Relaxed structures: Ag(111) on MgTiO3(0001) (ilmenite structure)

The metal film is strained to fit the substrate, and the learned potential PET-MAD placed it. DFT then relaxed the substrate's upper half and the film's two nearest planes, with the rest of the film rigid.

The substrate's slab alone (16 Mg, 48 O and 16 Ti atoms), relaxed in r2SCAN+rVV10:
80
Lattice="10.0866 0 0 5.0433 8.7353 0 0 0 28.4517" pbc="T T F"
Mg 2.519 1.453 5.5
Mg 7.562 1.453 5.5
Mg 5.041 5.821 5.5
Mg 10.084 5.821 5.5
O 5.7 1.501 5.789
O 10.744 1.501 5.789
O 3.491 3.042 5.79
O 8.534 3.042 5.79
O 5.932 4.185 5.789
O 10.975 4.185 5.789
O 8.222 5.869 5.789
O 13.265 5.869 5.789
O 6.013 7.41 5.79
O 11.056 7.41 5.79
O 8.453 8.553 5.789
O 13.497 8.553 5.789
Ti 2.52 4.366 6.62
Ti 7.563 4.366 6.62
Ti 5.041 8.733 6.62
Ti 10.085 8.733 6.62
Ti 5.042 2.91 7.114
Ti 10.085 2.91 7.114
Ti 7.563 7.278 7.114
Ti 12.607 7.278 7.114
O 4.322 1.392 7.987
O 9.365 1.392 7.987
O 6.716 3.046 7.987
O 11.76 3.046 7.987
O 4.088 4.293 7.987
O 9.131 4.293 7.987
O 6.844 5.76 7.987
O 11.887 5.76 7.987
O 9.238 7.413 7.987
O 14.281 7.413 7.987
O 6.609 8.661 7.987
O 11.653 8.661 7.987
Mg 2.522 1.456 8.915
Mg 7.565 1.456 8.915
Mg 5.043 5.824 8.915
Mg 10.086 5.824 8.915
Mg -0.001 0 9.464
Mg 5.043 0 9.464
Mg 2.521 4.367 9.464
Mg 7.564 4.367 9.464
O 3.244 0.061 10.415
O 8.287 0.061 10.415
O 0.952 1.526 10.415
O 5.995 1.526 10.415
O 3.366 2.779 10.414
O 8.41 2.779 10.414
O 5.766 4.429 10.415
O 10.809 4.429 10.415
O 3.474 5.894 10.415
O 8.517 5.894 10.414
O 5.888 7.146 10.414
O 10.931 7.146 10.414
Ti 5.042 2.911 11.287
Ti 10.086 2.911 11.287
Ti 7.564 7.279 11.287
Ti 12.607 7.279 11.287
Ti 2.52 1.455 11.784
Ti 7.564 1.455 11.784
Ti 5.042 5.823 11.784
Ti 10.085 5.823 11.784
O 4.152 1.636 12.611
O 9.195 1.636 12.611
O 6.592 2.777 12.611
O 11.635 2.777 12.611
O 4.383 4.32 12.611
O 9.426 4.32 12.611
O 6.673 6.004 12.611
O 11.717 6.004 12.611
O 9.113 7.145 12.611
O 14.156 7.145 12.611
O 6.905 8.687 12.611
O 11.948 8.687 12.611
Mg -0.001 -0.001 12.899
Mg 5.042 -0.001 12.899
Mg 2.52 4.367 12.899
Mg 7.564 4.367 12.899

The strained film alone (52 Ag atoms), relaxed in r2SCAN+rVV10:
52
Lattice="10.0866 0 0 5.0433 8.7353 0 0 0 28.4517" pbc="T T F"
Ag 2.822 0.53 15.095
Ag 5.537 1.202 15.095
Ag 8.253 1.874 15.095
Ag 10.968 2.546 15.095
Ag 3.598 3.218 15.095
Ag 6.313 3.89 15.095
Ag 9.029 4.562 15.095
Ag 11.744 5.234 15.095
Ag 4.373 5.906 15.095
Ag 7.089 6.578 15.095
Ag 9.805 7.25 15.095
Ag 12.52 7.922 15.095
Ag 5.149 8.594 15.095
Ag 4.374 0.082 17.514
Ag 7.089 0.754 17.514
Ag 9.805 1.426 17.514
Ag 2.434 2.098 17.514
Ag 5.15 2.77 17.514
Ag 7.865 3.442 17.514
Ag 10.581 4.114 17.514
Ag 3.21 4.786 17.514
Ag 5.925 5.458 17.514
Ag 8.641 6.13 17.514
Ag 11.357 6.801 17.514
Ag 14.072 7.473 17.514
Ag 6.701 8.145 17.514
Ag 8.643 0.306 19.922
Ag 1.273 0.978 19.922
Ag 3.988 1.65 19.922
Ag 6.704 2.322 19.922
Ag 9.419 2.994 19.922
Ag 12.135 3.666 19.922
Ag 4.764 4.338 19.922
Ag 7.48 5.01 19.922
Ag 10.195 5.682 19.922
Ag 12.911 6.354 19.922
Ag 5.54 7.026 19.922
Ag 8.256 7.698 19.922
Ag 10.971 8.37 19.922
Ag 2.824 0.53 22.275
Ag 5.54 1.202 22.275
Ag 8.255 1.874 22.275
Ag 10.971 2.546 22.275
Ag 3.6 3.218 22.275
Ag 6.316 3.89 22.275
Ag 9.031 4.562 22.275
Ag 11.747 5.234 22.275
Ag 4.376 5.906 22.275
Ag 7.092 6.578 22.275
Ag 9.807 7.25 22.275
Ag 12.523 7.922 22.275
Ag 5.152 8.594 22.275
